Relaxed crystal structures

Cs2HgSnS4 (Fddd), relaxed in PBE:
{"group": "Fddd", "origin": 1, "cell": {"a": 6.635, "b": 14.63, "c": 24.406}, "sites": [["Cs", "16g", 0, 0, 0.1811], ["Hg", "8b", 0, 0, 0.5], ["Sn", "8a", 0, 0, 0], ["S", "32h", 0.7745, 0.0941, 0.0541]]}

Cs2Sc2SnS6 (P-31m), relaxed in PBE:
{"group": "P-31m", "cell": {"a": 6.586, "c": 8.329}, "sites": [["Cs", "2d", "1/3", "2/3", 0.5], ["Sc", "2c", "1/3", "2/3", 0], ["Sn", "1a", 0, 0, 0], ["S", "6k", 0.3308, 0, 0.1708]]}

K2Sc2SnS6 (P-31m), relaxed in PBE:
{"group": "P-31m", "cell": {"a": 6.524, "c": 7.674}, "sites": [["K", "2d", "1/3", "2/3", 0.5], ["Sc", "2c", "1/3", "2/3", 0], ["Sn", "1a", 0, 0, 0], ["S", "6k", 0.332, 0, 0.1875]]}

Cs2Ag2SnS4 (Fddd), relaxed in PBE:
{"group": "Fddd", "origin": 1, "cell": {"a": 6.415, "b": 14.883, "c": 24.727}, "sites": [["Cs", "16g", 0, 0, 0.1827], ["Ag", "16g", 0, 0, 0.5617], ["Sn", "8a", 0, 0, 0], ["S", "32h", 0.7928, 0.0984, 0.058]]}

BaHgSnS4 (Ama2), relaxed in PBE:
{"group": "Ama2", "cell": {"a": 11.07, "b": 11.015, "c": 6.723}, "sites": [["Ba", "4a", 0, 0, 0], ["Hg", "4b", 0.25, 0.1671, 0.4489], ["Sn", "4b", 0.25, 0.2868, 0.9886], ["S", "8c", 0.0815, 0.2634, 0.219], ["S", "4b", 0.25, 0.0961, 0.7962], ["S", "4b", 0.25, 0.446, 0.7485]]}

Na2HgSnS4 (Pmn21), relaxed in PBE:
{"group": "Pmn2_1", "cell": {"a": 8.221, "b": 7.846, "c": 6.961}, "sites": [["Na", "4b", 0.2546, 0.3335, 0], ["Hg", "2a", 0, 0.8572, -0.0066], ["Sn", "2a", 0, 0.1575, 0.4995], ["S", "2a", 0, 0.873, 0.3688], ["S", "2a", 0, 0.1555, 0.8477], ["S", "4b", 0.2395, 0.3195, 0.3999]]}

Na2HgSnS4 (Pc), relaxed in PBE:
{"group": "Pn", "cell": {"a": 8.957, "b": 7.275, "c": 6.929, "beta": 89.74}, "sites": [["Hg", "2a", 0, 0.8118, 0], ["Sn", "2a", 0.245, 0.3172, 0.0022], ["Na", "2a", 0.4898, 0.8291, -0.0017], ["Na", "2a", 0.7495, 0.3392, -0.0088], ["S", "2a", 0.9745, 0.8115, 0.3749], ["S", "2a", 0.254, 0.3035, 0.3523], ["S", "2a", 0.5205, 0.8409, 0.3985], ["S", "2a", 0.7355, 0.3641, 0.3948]]}
